Relaxed point defects in TeZnGeO6 (P-31c)

Each is one defect in a periodic cell, named by the atoms that it adds and removes. Nearby atoms may have rearranged, and its site needn't be the most stable one. Unless it was free, the lattice is the bulk crystal's, which may come from another functional.

O in place of one Te atom (Ge8O49Te7Zn8, charge +1, atomic moments summing to 4.2 μB), loosely relaxed in r2SCAN:
72
Lattice="-9.8504 0 0 -4.9252 -8.5307 0 -4.9252 0 8.5851" pbc="T T T"
O -14.58 -8.339 0.923
O -5.383 -7.212 0.934
O -8.182 -8.399 1.027
O -13.153 -8.28 0.972
O -10.714 -4.216 1.047
O -8.298 -2.902 1.007
O -10.713 -1.753 1.002
O -10.758 -7.204 1.076
O -8.067 -5.765 1.058
O -13.037 -5.711 1.054
O -5.778 -4.177 1.09
O -3.384 -2.923 1.055
O -5.66 -1.429 1.074
Zn -9.863 -5.684 2.07
Ge -4.928 -2.83 2.129
Zn -7.41 -1.416 2.1
Zn -2.462 -1.446 2.128
Ge -12.287 -7.059 2.201
Zn -4.917 -5.633 2.239
Ge -9.872 -2.902 2.164
Ge -7.52 -7.094 2.254
O -16.355 -8.392 3.085
O -9.185 -1.382 3.084
O -11.493 -8.446 3.239
O -13.887 -7.169 3.203
O -6.666 -5.725 3.21
O -8.974 -4.178 3.178
O -13.926 -4.148 3.223
O -11.433 -2.969 3.24
O -6.493 -2.888 3.219
O -4.206 -1.432 3.213
O -9.036 -7.177 3.259
O -11.568 -5.719 3.253
Te -14.776 -8.515 4.274
Te -12.329 -4.271 4.308
Te -7.372 -4.238 4.286
Te -4.961 -0.033 4.318
O -15.525 -7.079 5.325
O -8.259 -5.567 5.31
O -5.759 -4.34 5.348
O -8.149 -2.781 5.304
O -10.759 -1.35 5.289
O -8.278 -0.101 5.327
O -10.557 -7.123 5.426
O -13.209 -5.64 5.358
O -10.7 -4.363 5.354
O -13.036 -2.851 5.362
O -5.827 -1.338 5.427
O -3.339 -0.126 5.368
Zn -17.23 -7.117 6.428
Ge -14.786 -5.683 6.424
Ge -9.832 -5.629 6.392
Zn -9.858 -2.843 6.432
Ge -12.28 -1.46 6.406
Ge -7.454 -1.434 6.415
Zn -12.309 -7.108 6.498
Zn -14.777 -2.839 6.52
O -9.091 -6.986 7.376
O -14.083 -7.079 7.502
O -16.345 -5.61 7.496
O -11.384 -5.625 7.548
O -13.913 -4.398 7.526
O -9.004 -4.339 7.503
O -11.556 -2.832 7.512
O -6.707 -2.834 7.495
O -13.804 -1.382 7.45
O -8.996 -1.358 7.515
O -11.452 -0.117 7.495
O -6.641 -0.147 7.463
Te -14.789 -8.527 8.564
Te -12.291 -4.27 8.57
Te -7.403 -4.272 8.569

O in place of one Te atom (Ge8O49Te7Zn8, charge -1, atomic moments summing to 2.6 μB), loosely relaxed in r2SCAN:
72
Lattice="-9.8504 0 0 -4.9252 -8.5307 0 -4.9252 0 8.5851" pbc="T T T"
O -10.068 -0.087 0.818
O -5.912 -7.334 1.039
O -13.015 -5.721 1.028
O -8.313 -2.896 1.021
O -10.707 -1.336 1.044
O -8.244 -8.452 1.063
O -12.918 -8.421 1.088
O -10.681 -7.175 1.08
O -8.091 -5.735 1.064
O -5.779 -4.188 1.072
O -10.693 -4.104 1.053
O -3.355 -2.919 1.081
O -5.621 -1.473 1.073
Zn -4.923 -5.751 2.037
Zn -9.841 -5.662 2.123
Ge -4.923 -2.868 2.146
Zn -7.377 -1.415 2.122
Ge -12.271 -7.127 2.161
Ge -7.432 -7.132 2.19
Ge -9.845 -2.834 2.174
Zn -2.518 -1.441 2.229
O -16.416 -8.446 3.241
O -13.916 -7.189 3.175
O -8.962 -7.186 3.24
O -11.58 -5.719 3.2
O -6.645 -5.721 3.195
O -13.931 -4.213 3.192
O -8.978 -4.16 3.192
O -11.416 -2.943 3.226
O -6.496 -2.918 3.203
O -4.218 -1.474 3.25
O -9.161 -1.427 3.176
O -11.425 -8.433 3.269
Te -14.801 -8.511 4.284
Te -12.327 -4.299 4.285
Te -7.358 -4.27 4.28
Te -4.925 -0.011 4.335
O -13.203 -5.663 5.347
O -8.242 -5.574 5.337
O -10.691 -4.391 5.334
O -13.018 -2.88 5.341
O -8.115 -2.806 5.318
O -10.764 -1.36 5.337
O -8.292 -0.097 5.311
O -15.543 -7.075 5.362
O -10.556 -7.078 5.363
O -5.745 -4.344 5.355
O -5.823 -1.364 5.364
O -3.312 -0.112 5.367
Ge -14.778 -5.698 6.419
Ge -9.826 -5.674 6.429
Zn -9.854 -2.85 6.38
Ge -12.306 -1.459 6.438
Ge -7.428 -1.425 6.408
Zn -17.272 -7.132 6.545
Zn -12.282 -7.126 6.495
Zn -14.775 -2.807 6.518
O -6.655 -0.145 7.412
O -14.064 -7.089 7.5
O -9.115 -6.97 7.472
O -16.324 -5.594 7.519
O -11.413 -5.598 7.524
O -13.921 -4.394 7.506
O -9.001 -4.32 7.503
O -11.556 -2.854 7.509
O -6.697 -2.828 7.504
O -13.791 -1.42 7.467
O -8.992 -1.37 7.496
O -11.428 -0.123 7.513
Te -12.312 -4.275 8.571
Te -7.395 -4.25 8.571
Te -9.843 -0.015 8.578

O in place of one Te atom (Ge8O49Te7Zn8, charge -3, atomic moments summing to 2.6 μB), loosely relaxed in r2SCAN:
72
Lattice="-9.8504 0 0 -4.9252 -8.5307 0 -4.9252 0 8.5851" pbc="T T T"
O -10.066 -0.458 0.643
O -13.001 -5.707 1.034
O -10.683 -1.579 1.048
O -12.941 -8.435 1.105
O -8.26 -8.442 1.079
O -10.676 -7.167 1.071
O -5.967 -7.022 1.094
O -8.18 -5.644 1.073
O -10.691 -4.171 1.068
O -5.789 -4.144 1.07
O -8.296 -2.922 1.072
O -3.346 -2.919 1.086
O -5.615 -1.467 1.076
Zn -4.924 -5.749 2.027
Ge -12.297 -7.162 2.128
Ge -7.389 -7.056 2.12
Ge -4.928 -2.859 2.15
Zn -7.389 -1.4 2.095
Zn -9.855 -5.701 2.181
Ge -9.827 -2.903 2.194
Zn -2.509 -1.41 2.213
O -16.393 -8.445 3.205
O -13.897 -7.175 3.222
O -8.922 -7.174 3.228
O -11.601 -5.742 3.204
O -6.673 -5.649 3.241
O -13.942 -4.22 3.186
O -11.421 -2.963 3.209
O -6.502 -2.891 3.217
O -9.175 -1.455 3.177
O -4.201 -1.481 3.241
O -11.392 -8.425 3.261
O -8.995 -4.17 3.253
Te -14.805 -8.51 4.265
Te -12.332 -4.309 4.277
Te -7.351 -4.248 4.311
Te -4.902 -0.002 4.334
O -10.541 -7.056 5.35
O -10.688 -4.391 5.328
O -13.002 -2.896 5.318
O -8.1 -2.781 5.346
O -10.777 -1.365 5.33
O -5.816 -1.358 5.33
O -8.313 -0.101 5.306
O -3.268 -0.089 5.309
O -15.551 -7.071 5.36
O -13.197 -5.667 5.355
O -8.244 -5.548 5.369
O -5.733 -4.322 5.378
Ge -14.778 -5.697 6.42
Ge -9.826 -5.667 6.447
Zn -9.852 -2.845 6.381
Ge -12.316 -1.46 6.448
Ge -7.409 -1.375 6.44
Zn -12.267 -7.131 6.523
Zn -14.765 -2.785 6.512
Zn -17.287 -7.15 6.56
O -13.758 -1.472 7.417
O -6.719 -0.117 7.435
O -14.072 -7.074 7.503
O -9.124 -6.97 7.474
O -16.331 -5.598 7.51
O -11.435 -5.558 7.491
O -13.922 -4.384 7.494
O -9 -4.314 7.522
O -11.531 -2.864 7.506
O -6.694 -2.839 7.508
O -9.019 -1.385 7.498
O -11.405 -0.116 7.498
Te -12.323 -4.256 8.576
Te -7.384 -4.255 8.578
Te -9.834 -0.011 8.58

O in place of one Ge atom (Ge7O49Te8Zn8, charge +2, atomic moments summing to 1.7 μB), loosely relaxed in r2SCAN:
72
Lattice="-9.8504 0 0 -4.9252 -8.5307 0 -4.9252 0 8.5851" pbc="T T T"
Te -7.388 -4.282 0.042
O -13.152 -8.331 0.915
O -13.271 -5.972 1.019
O -8.18 -8.477 1.065
O -5.822 -7.193 1.074
O -8.13 -5.724 1.091
O -10.729 -4.207 1.104
O -5.752 -4.219 1.115
O -3.322 -2.966 1.08
O -8.259 -2.884 1.084
O -5.632 -1.494 1.05
O -10.577 -1.445 1.051
O -10.58 -7.335 1.157
O -12.712 -7.084 1.512
Ge -7.395 -7.112 2.134
Ge -9.796 -2.842 2.149
Ge -4.949 -2.848 2.149
Zn -9.949 -5.77 2.214
Zn -2.445 -1.438 2.176
Zn -7.331 -1.278 2.219
Zn -4.945 -5.685 2.364
O -16.434 -8.449 3.241
O -11.313 -8.327 3.161
O -11.66 -5.58 3.227
O -9.019 -4.187 3.223
O -13.908 -4.118 3.239
O -11.384 -2.894 3.236
O -6.503 -2.904 3.243
O -4.171 -1.463 3.218
O -9.111 -1.399 3.17
O -13.996 -7.173 3.342
O -8.903 -7.165 3.25
O -6.677 -5.732 3.258
Te -7.404 -4.265 4.286
Te -9.917 -0.028 4.312
Te -4.843 -0.001 4.291
Te -12.322 -4.15 4.365
O -10.577 -7.034 5.293
O -13.215 -5.551 5.349
O -5.803 -1.324 5.336
O -8.233 -0.105 5.295
O -15.518 -7.075 5.406
O -8.29 -5.585 5.397
O -5.806 -4.382 5.406
O -10.696 -4.325 5.391
O -8.133 -2.822 5.359
O -13.043 -2.73 5.398
O -10.756 -1.356 5.402
O -3.283 -0.093 5.402
Zn -12.333 -7.071 6.31
Ge -7.401 -1.405 6.334
Zn -17.252 -7.089 6.445
Ge -9.875 -5.675 6.433
Zn -14.763 -2.841 6.399
Ge -14.768 -5.689 6.475
Zn -9.864 -2.856 6.472
Ge -12.309 -1.393 6.528
O -6.631 -0.068 7.437
O -14.024 -7.101 7.498
O -9.187 -7.097 7.468
O -11.429 -5.607 7.514
O -13.94 -4.357 7.535
O -11.602 -2.821 7.542
O -6.624 -2.745 7.473
O -8.923 -1.389 7.486
O -13.913 -1.321 7.549
O -16.35 -5.641 7.607
O -8.984 -4.374 7.568
O -11.443 -0.08 7.558
Te -10.013 -8.521 8.5
Te -7.325 -4.149 8.499
Te -9.77 -0.056 8.567

O in place of one Ge atom (Ge7O49Te8Zn8, charge -2), loosely relaxed in r2SCAN:
72
Lattice="-9.8504 0 0 -4.9252 -8.5307 0 -4.9252 0 8.5851" pbc="T T T"
Te -7.374 -4.284 0.02
Te -9.856 -0.025 0.021
O -10.619 -7.296 0.927
O -8.165 -8.493 1.047
O -13.261 -8.384 0.979
O -5.852 -7.188 1.077
O -8.093 -5.744 1.052
O -10.681 -4.17 1.067
O -5.761 -4.235 1.098
O -8.238 -2.92 1.069
O -3.36 -2.919 1.062
O -10.589 -1.514 1.068
O -5.652 -1.498 1.051
O -13.051 -5.568 1.162
Zn -9.882 -5.85 1.972
Ge -7.387 -7.156 2.147
Ge -4.986 -2.858 2.138
Zn -2.463 -1.465 2.145
Zn -7.386 -1.038 2.146
O -12.309 -6.324 2.158
Ge -9.789 -2.858 2.154
Zn -4.89 -5.849 2.304
O -11.564 -5.562 3.131
O -16.463 -8.494 3.244
O -8.925 -7.185 3.213
O -6.681 -5.741 3.236
O -13.944 -4.17 3.224
O -9.013 -4.236 3.192
O -11.414 -2.918 3.23
O -6.536 -2.918 3.222
O -9.123 -1.497 3.24
O -4.186 -1.512 3.221
O -11.364 -8.379 3.31
O -14.014 -7.294 3.361
Te -7.4 -4.284 4.269
Te -12.361 -4.177 4.325
Te -9.91 -0.037 4.311
Te -4.92 -0.023 4.269
O -10.547 -7.05 5.349
O -13.212 -5.585 5.327
O -10.708 -4.373 5.323
O -8.279 -5.598 5.386
O -5.781 -4.398 5.365
O -8.108 -2.862 5.385
O -13.062 -2.779 5.377
O -10.778 -1.4 5.366
O -5.796 -1.395 5.386
O -8.256 -0.16 5.372
O -3.331 -0.097 5.378
O -15.59 -7.115 5.451
Zn -12.285 -7.118 6.321
Ge -14.775 -5.741 6.436
Ge -9.85 -5.7 6.437
Zn -14.776 -2.888 6.438
Zn -9.85 -2.866 6.437
Ge -7.366 -1.413 6.39
Ge -12.335 -1.413 6.484
Zn -17.265 -7.118 6.558
O -13.962 -7.115 7.425
O -9.153 -7.05 7.527
O -16.338 -5.584 7.546
O -11.42 -5.598 7.488
O -13.918 -4.399 7.51
O -11.591 -2.861 7.49
O -6.639 -2.779 7.5
O -13.905 -1.396 7.487
O -8.923 -1.401 7.509
O -11.445 -0.161 7.503
O -6.52 -0.098 7.496
O -8.991 -4.375 7.554
Te -7.338 -4.179 8.553
Te -9.791 -0.037 8.563

O in place of one Ge atom (Ge7O49Te8Zn8, charge -4), loosely relaxed in r2SCAN:
72
Lattice="-9.8504 0 0 -4.9252 -8.5307 0 -4.9252 0 8.5851" pbc="T T T"
Te -7.404 -4.292 0.044
Te -0.038 -0.025 0.007
O -13.21 -5.645 0.689
O -13.281 -8.413 0.944
O -10.718 -7.322 0.9
O -8.183 -8.459 1.062
O -5.841 -7.169 1.092
O -8.184 -5.716 1.088
O -10.721 -4.184 1.08
O -5.777 -4.221 1.085
O -8.268 -2.915 1.079
O -3.371 -2.887 1.066
O -10.608 -1.51 1.062
O -5.652 -1.485 1.071
O -12.543 -6.005 1.893
Ge -7.412 -7.087 2.134
Zn -10.259 -5.933 2.108
Ge -4.976 -2.868 2.144
Zn -7.395 -0.996 2.147
Ge -9.803 -2.877 2.153
Zn -2.464 -1.439 2.156
Zn -4.734 -5.873 2.329
O -16.463 -8.455 3.231
O -8.948 -7.171 3.208
O -6.64 -5.718 3.211
O -13.923 -4.155 3.218
O -9.009 -4.209 3.228
O -11.39 -2.891 3.223
O -6.526 -2.903 3.216
O -9.126 -1.487 3.219
O -4.177 -1.501 3.23
O -11.347 -8.386 3.319
O -13.94 -7.338 3.374
O -11.344 -5.651 3.658
Te -7.399 -4.271 4.255
Te -12.264 -4.246 4.301
Te -9.921 -0.043 4.304
Te -4.9 -0.019 4.275
O -5.781 -4.385 5.333
O -15.585 -7.116 5.439
O -10.512 -7.121 5.436
O -13.248 -5.574 5.371
O -8.274 -5.613 5.359
O -13.021 -2.817 5.359
O -8.09 -2.833 5.363
O -10.775 -1.394 5.357
O -5.783 -1.388 5.387
O -8.257 -0.171 5.384
O -3.301 -0.109 5.363
O -10.71 -4.255 5.518
Zn -12.303 -7.106 6.267
Ge -14.775 -5.733 6.435
Ge -9.86 -5.655 6.433
Zn -14.751 -2.9 6.38
Ge -7.353 -1.416 6.384
Zn -9.855 -2.796 6.484
Ge -12.35 -1.44 6.475
Zn -17.264 -7.115 6.569
O -13.971 -7.118 7.429
O -8.995 -4.303 7.444
O -9.178 -7.082 7.477
O -16.312 -5.566 7.484
O -11.444 -5.63 7.527
O -13.934 -4.379 7.527
O -6.62 -2.771 7.481
O -13.933 -1.396 7.458
O -8.914 -1.387 7.524
O -11.447 -0.176 7.477
O -6.558 -0.097 7.508
O -11.629 -2.823 7.56
Te -7.368 -4.159 8.515
Te -9.796 -0.031 8.568

O in place of one Ge atom (Ge7O49Te8Zn8, charge +3, atomic moments summing to 0.8 μB), loosely relaxed in r2SCAN:
72
Lattice="-9.8504 0 0 -4.9252 -8.5307 0 -4.9252 0 8.5851" pbc="T T T"
Te -7.391 -4.278 0.042
O -13.165 -8.304 0.97
O -13.253 -5.984 0.986
O -8.184 -8.457 1.069
O -5.801 -7.194 1.106
O -8.139 -5.721 1.091
O -10.732 -4.185 1.104
O -5.756 -4.212 1.108
O -8.268 -2.874 1.083
O -3.326 -2.945 1.064
O -5.629 -1.487 1.052
O -10.581 -1.428 1.058
O -10.539 -7.349 1.196
O -12.63 -7.059 1.419
Ge -4.948 -2.842 2.145
Ge -7.392 -7.097 2.151
Zn -9.919 -5.738 2.205
Ge -9.806 -2.83 2.163
Zn -2.451 -1.428 2.169
Zn -7.335 -1.302 2.233
Zn -4.942 -5.679 2.317
O -16.418 -8.44 3.244
O -11.337 -8.346 3.191
O -8.916 -7.164 3.247
O -11.646 -5.585 3.212
O -9.02 -4.176 3.224
O -13.9 -4.132 3.204
O -11.388 -2.868 3.238
O -6.498 -2.903 3.245
O -4.17 -1.458 3.22
O -9.126 -1.376 3.181
O -6.676 -5.729 3.257
O -13.98 -7.169 3.373
Te -7.404 -4.266 4.289
Te -12.315 -4.159 4.336
Te -4.832 -0.002 4.307
Te -9.944 -0.045 4.359
O -10.579 -7.028 5.281
O -13.257 -5.623 5.264
O -5.806 -1.318 5.338
O -8.24 -0.093 5.291
O -15.543 -7.1 5.433
O -8.294 -5.588 5.391
O -5.809 -4.393 5.403
O -10.711 -4.329 5.397
O -13.05 -2.759 5.389
O -8.134 -2.822 5.358
O -10.765 -1.375 5.433
O -3.275 -0.094 5.407
Zn -12.327 -7.056 6.334
Ge -7.403 -1.402 6.321
Ge -9.875 -5.679 6.425
Zn -14.763 -2.853 6.38
Zn -17.263 -7.083 6.454
Ge -14.785 -5.707 6.471
Zn -9.863 -2.876 6.493
Ge -12.32 -1.407 6.542
O -6.645 -0.06 7.438
O -14.025 -7.103 7.501
O -9.192 -7.108 7.474
O -11.43 -5.611 7.516
O -13.916 -4.378 7.5
O -6.601 -2.725 7.463
O -8.917 -1.396 7.48
O -16.351 -5.639 7.621
O -8.981 -4.381 7.57
O -11.609 -2.823 7.554
O -13.913 -1.326 7.557
O -11.463 -0.08 7.598
Te -10.023 -8.527 8.489
Te -7.315 -4.12 8.486
Te -9.762 -0.07 8.548

O in place of one Ge atom (Ge7O49Te8Zn8, charge +1, atomic moments summing to 0.9 μB), loosely relaxed in r2SCAN:
72
Lattice="-9.8504 0 0 -4.9252 -8.5307 0 -4.9252 0 8.5851" pbc="T T T"
Te -7.396 -4.288 0.037
O -13.159 -8.327 0.921
O -13.277 -5.988 1.023
O -10.572 -1.423 1.046
O -8.177 -8.474 1.063
O -5.827 -7.188 1.074
O -8.156 -5.713 1.099
O -10.701 -4.167 1.063
O -5.764 -4.217 1.114
O -3.321 -2.959 1.078
O -8.262 -2.881 1.089
O -5.625 -1.494 1.052
O -10.581 -7.339 1.154
O -12.716 -7.075 1.516
Ge -7.41 -7.1 2.129
Ge -9.809 -2.839 2.157
Ge -4.953 -2.848 2.158
Zn -2.445 -1.432 2.179
Zn -7.337 -1.282 2.204
Zn -10.05 -5.77 2.279
Zn -4.938 -5.681 2.381
O -16.441 -8.435 3.24
O -11.319 -8.364 3.179
O -11.691 -5.577 3.243
O -9.016 -4.182 3.23
O -13.947 -4.104 3.24
O -6.518 -2.901 3.24
O -11.359 -2.833 3.237
O -4.17 -1.455 3.221
O -9.106 -1.386 3.162
O -8.915 -7.167 3.252
O -6.687 -5.725 3.254
O -14.005 -7.175 3.351
Te -7.411 -4.262 4.296
Te -12.28 -4.214 4.293
Te -9.92 -0.022 4.309
Te -4.84 -0.002 4.299
O -10.543 -7.077 5.331
O -5.797 -1.336 5.334
O -8.226 -0.114 5.283
O -15.531 -7.082 5.413
O -8.283 -5.595 5.399
O -13.251 -5.548 5.365
O -5.819 -4.38 5.405
O -10.675 -4.325 5.42
O -13.007 -2.774 5.37
O -8.134 -2.816 5.362
O -10.736 -1.353 5.406
O -3.271 -0.102 5.398
Zn -12.336 -7.057 6.255
Ge -7.395 -1.402 6.335
Ge -9.873 -5.678 6.43
Zn -14.73 -2.852 6.37
Zn -17.248 -7.096 6.459
Ge -14.762 -5.687 6.469
Zn -9.86 -2.862 6.488
Ge -12.304 -1.422 6.506
O -6.633 -0.058 7.429
O -14.019 -7.106 7.488
O -9.172 -7.089 7.485
O -11.431 -5.619 7.521
O -13.941 -4.351 7.542
O -6.607 -2.736 7.46
O -8.92 -1.385 7.49
O -13.907 -1.322 7.536
O -16.344 -5.64 7.609
O -8.967 -4.378 7.576
O -11.603 -2.818 7.558
O -11.446 -0.1 7.556
Te -10.012 -8.518 8.488
Te -7.304 -4.132 8.498
Te -9.771 -0.047 8.565

O in place of one Ge atom (Ge7O49Te8Zn8, charge -1, atomic moments summing to 0.9 μB), loosely relaxed in r2SCAN:
72
Lattice="-9.8504 0 0 -4.9252 -8.5307 0 -4.9252 0 8.5851" pbc="T T T"
Te -7.374 -4.284 0.019
Te -0.036 -0.019 0.013
O -8.17 -8.491 1.049
O -13.284 -8.364 1.041
O -10.622 -7.307 0.962
O -5.851 -7.183 1.075
O -8.095 -5.745 1.051
O -10.681 -4.166 1.062
O -5.761 -4.231 1.093
O -8.242 -2.918 1.071
O -3.36 -2.914 1.058
O -10.586 -1.501 1.071
O -5.655 -1.498 1.051
O -13.052 -5.563 1.158
Zn -9.872 -5.824 1.985
Ge -7.387 -7.15 2.147
Ge -4.979 -2.862 2.138
Zn -2.463 -1.465 2.145
Zn -7.384 -1.104 2.147
O -12.309 -6.312 2.154
Ge -9.796 -2.864 2.153
Zn -4.9 -5.819 2.292
O -11.565 -5.558 3.13
O -16.454 -8.493 3.242
O -8.925 -7.184 3.216
O -6.677 -5.742 3.236
O -13.943 -4.167 3.227
O -9.012 -4.233 3.196
O -11.414 -2.913 3.234
O -6.531 -2.917 3.222
O -9.119 -1.498 3.239
O -4.189 -1.501 3.22
O -11.346 -8.368 3.26
O -14.004 -7.31 3.319
Te -7.4 -4.284 4.271
Te -12.361 -4.175 4.329
Te -9.915 -0.061 4.312
Te -4.896 -0.019 4.277
O -10.551 -7.065 5.344
O -13.222 -5.604 5.312
O -10.711 -4.384 5.323
O -15.562 -7.119 5.423
O -8.277 -5.606 5.388
O -5.784 -4.395 5.37
O -8.111 -2.859 5.382
O -13.065 -2.774 5.381
O -10.774 -1.405 5.38
O -5.798 -1.38 5.372
O -8.249 -0.148 5.355
O -3.316 -0.098 5.387
Zn -12.295 -7.114 6.337
Ge -14.775 -5.731 6.436
Ge -9.85 -5.708 6.437
Zn -14.777 -2.878 6.439
Zn -9.85 -2.885 6.439
Ge -7.372 -1.416 6.382
Zn -17.255 -7.114 6.54
Ge -12.33 -1.415 6.493
O -13.987 -7.118 7.446
O -9.149 -7.066 7.533
O -11.422 -5.605 7.486
O -13.913 -4.395 7.503
O -11.591 -2.857 7.495
O -6.636 -2.774 7.497
O -13.902 -1.378 7.51
O -8.928 -1.403 7.497
O -11.454 -0.147 7.519
O -6.537 -0.098 7.489
O -16.329 -5.601 7.557
O -8.99 -4.385 7.554
Te -7.339 -4.177 8.547
Te -9.786 -0.055 8.563

O in place of one Ge atom (Ge7O49Te8Zn8, charge -3, atomic moments summing to 0.9 μB), loosely relaxed in r2SCAN:
72
Lattice="-9.8504 0 0 -4.9252 -8.5307 0 -4.9252 0 8.5851" pbc="T T T"
Te -7.403 -4.286 0.044
Te -0.041 -0.034 0.004
O -13.27 -8.48 0.932
O -10.576 -7.307 0.943
O -13.263 -5.537 0.915
O -8.146 -8.487 1.05
O -5.832 -7.176 1.093
O -8.162 -5.722 1.084
O -10.741 -4.179 1.091
O -5.784 -4.217 1.095
O -8.272 -2.918 1.083
O -3.364 -2.884 1.056
O -10.616 -1.512 1.062
O -5.642 -1.491 1.059
O -12.484 -6.381 1.623
Ge -7.409 -7.112 2.121
Zn -10.119 -5.878 2.148
Ge -4.98 -2.862 2.143
Ge -9.81 -2.858 2.159
Zn -2.463 -1.439 2.188
Zn -7.38 -1.037 2.166
Zn -4.847 -5.847 2.404
O -16.454 -8.449 3.242
O -8.927 -7.177 3.222
O -6.68 -5.724 3.228
O -13.921 -4.159 3.204
O -9.026 -4.215 3.225
O -11.39 -2.874 3.242
O -6.532 -2.908 3.225
O -9.127 -1.475 3.227
O -4.185 -1.502 3.231
O -11.348 -8.38 3.31
O -13.95 -7.304 3.365
O -11.566 -5.607 3.406
Te -7.41 -4.27 4.268
Te -12.286 -4.222 4.309
Te -9.914 -0.026 4.307
Te -4.905 -0.014 4.278
O -15.582 -7.099 5.445
O -10.523 -7.067 5.391
O -13.248 -5.553 5.378
O -8.275 -5.6 5.385
O -5.795 -4.392 5.359
O -10.69 -4.307 5.45
O -13.021 -2.8 5.361
O -8.101 -2.832 5.369
O -10.772 -1.376 5.369
O -5.789 -1.384 5.379
O -8.254 -0.157 5.367
O -3.31 -0.101 5.373
Zn -12.303 -7.096 6.258
Zn -14.749 -2.894 6.373
Zn -9.86 -2.816 6.449
Ge -7.356 -1.404 6.375
Zn -17.265 -7.119 6.547
Ge -14.778 -5.729 6.46
Ge -9.855 -5.665 6.456
Ge -12.34 -1.424 6.489
O -13.962 -7.121 7.423
O -9.154 -7.053 7.522
O -16.346 -5.578 7.546
O -11.439 -5.615 7.524
O -13.949 -4.377 7.541
O -8.994 -4.305 7.492
O -11.619 -2.837 7.536
O -6.616 -2.76 7.476
O -13.931 -1.397 7.453
O -8.907 -1.395 7.507
O -11.435 -0.157 7.502
O -6.543 -0.083 7.488
Te -7.355 -4.128 8.518
Te -9.768 -0.044 8.561

Zn in place of one O atom (Ge8O47Te8Zn9, charge +2), loosely relaxed in r2SCAN:
72
Lattice="-9.8504 0 0 -4.9252 -8.5307 0 -4.9252 0 8.5851" pbc="T T T"
Te -9.806 -8.472 0.012
Te -2.477 -4.273 0.005
Te -4.96 -8.46 0.072
Zn -7.507 -1.325 0.45
O -10.792 -7.153 1.046
O -5.797 -4.136 1.02
O -3.408 -2.917 1.043
O -8.238 -8.41 1.069
O -5.916 -7.073 1.061
O -13.026 -5.787 1.065
O -8.152 -5.698 1.056
O -10.728 -4.171 1.068
O -8.311 -2.948 1.053
O -10.691 -1.518 1.053
O -5.662 -1.366 1.095
Ge -7.403 -7.074 2.134
Zn -9.819 -5.609 2.13
Zn -4.929 -5.648 2.089
Ge -9.883 -2.811 2.118
Ge -4.968 -2.822 2.124
Zn -2.503 -1.444 2.139
Ge -12.204 -6.975 2.275
O -13.866 -7.269 3.038
O -9.194 -1.34 3.118
O -16.42 -8.412 3.195
O -11.402 -8.359 3.203
O -8.957 -7.125 3.188
O -6.656 -5.721 3.211
O -13.92 -4.161 3.177
O -9.004 -4.106 3.239
O -6.497 -2.997 3.197
O -11.422 -2.897 3.237
O -4.227 -1.423 3.226
O -11.516 -5.646 3.264
Zn -7.392 -1.419 3.757
Te -14.858 -8.481 4.265
Te -9.777 -8.454 4.288
Te -7.391 -4.333 4.289
Te -12.326 -4.234 4.28
O -10.568 -7.053 5.328
O -13.237 -5.637 5.286
O -5.775 -4.363 5.346
O -13.084 -2.823 5.311
O -8.068 -2.751 5.317
O -5.862 -1.288 5.32
O -8.255 -0.123 5.291
O -3.255 -0.037 5.315
O -15.532 -7.072 5.367
O -8.293 -5.616 5.351
O -10.725 -4.32 5.386
O -10.74 -1.319 5.367
Ge -12.347 -1.444 6.277
Zn -12.307 -7.103 6.363
Ge -14.78 -5.665 6.416
Ge -9.863 -5.654 6.425
Zn -14.807 -2.845 6.432
Zn -9.845 -2.826 6.442
Zn -17.267 -7.085 6.533
Ge -7.379 -1.408 6.583
O -13.834 -1.388 7.404
O -14.051 -7.08 7.473
O -9.167 -7.014 7.462
O -16.339 -5.597 7.506
O -11.448 -5.618 7.476
O -13.926 -4.373 7.475
O -8.992 -4.335 7.495
O -11.628 -2.776 7.527
O -6.67 -2.83 7.513
O -8.979 -1.314 7.514
O -6.53 -0.06 7.526
O -11.531 -0.132 7.611
Te -12.328 -4.317 8.55

Zn in place of one O atom (Ge8O47Te8Zn9, charge +4), loosely relaxed in r2SCAN:
72
Lattice="-9.8504 0 0 -4.9252 -8.5307 0 -4.9252 0 8.5851" pbc="T T T"
Te -7.38 -4.256 0.01
Te -2.446 -4.152 0.028
Te -4.874 -0.085 0.025
O -5.832 -7.222 1.045
O -8.229 -8.484 1.115
O -10.841 -7.25 1.101
O -12.949 -5.821 1.1
O -8.116 -5.728 1.065
O -10.692 -4.152 1.093
O -5.787 -4.2 1.128
O -8.275 -2.898 1.095
O -3.35 -2.875 1.107
O -5.645 -1.474 1.123
O -10.644 -1.436 1.129
Ge -7.401 -7.11 2.063
Zn -9.79 -5.671 2.136
Zn -4.912 -5.716 2.145
Ge -9.837 -2.874 2.169
Ge -4.908 -2.887 2.179
Zn -7.319 -1.488 2.212
Zn -2.478 -1.427 2.327
Ge -12.16 -6.963 2.462
O -13.848 -7.343 3.003
O -9.075 -1.439 3.134
O -13.863 -4.202 3.211
O -8.981 -4.168 3.236
O -11.481 -8.461 3.28
O -16.376 -8.378 3.291
O -8.93 -7.231 3.285
O -6.697 -5.769 3.278
O -11.453 -5.619 3.346
O -11.382 -2.894 3.28
O -6.448 -2.913 3.282
O -4.227 -1.48 3.278
Te -7.391 -4.21 4.31
Te -9.781 -0.08 4.294
Te -12.305 -4.197 4.373
Te -4.963 -0.076 4.352
Zn -7.36 -7.11 4.883
O -13.239 -5.615 5.32
O -8.205 -0.101 5.335
O -15.367 -7.136 5.362
O -10.555 -7.11 5.401
O -8.286 -5.54 5.422
O -10.699 -4.354 5.424
O -5.778 -4.389 5.358
O -13.052 -2.768 5.409
O -8.173 -2.808 5.356
O -5.827 -1.375 5.448
O -10.735 -1.336 5.387
O -3.375 -0.141 5.45
Zn -12.362 -7.041 6.396
Ge -7.457 -1.463 6.391
Ge -14.79 -5.699 6.464
Ge -9.854 -5.692 6.464
Zn -14.771 -2.888 6.469
Zn -9.887 -2.892 6.499
Ge -12.301 -1.401 6.481
O -11.418 -5.626 7.538
O -16.349 -5.513 7.528
O -13.914 -4.385 7.524
O -6.664 -2.761 7.518
O -8.99 -1.399 7.505
O -6.771 -0.085 7.471
O -9.233 -7.206 7.573
O -14.099 -7.104 7.578
O -9.002 -4.413 7.613
O -11.608 -2.792 7.558
O -11.487 -0.149 7.622
O -13.906 -1.338 7.652
Zn -17.268 -7.058 8.114
Te -5.248 -0.101 8.467
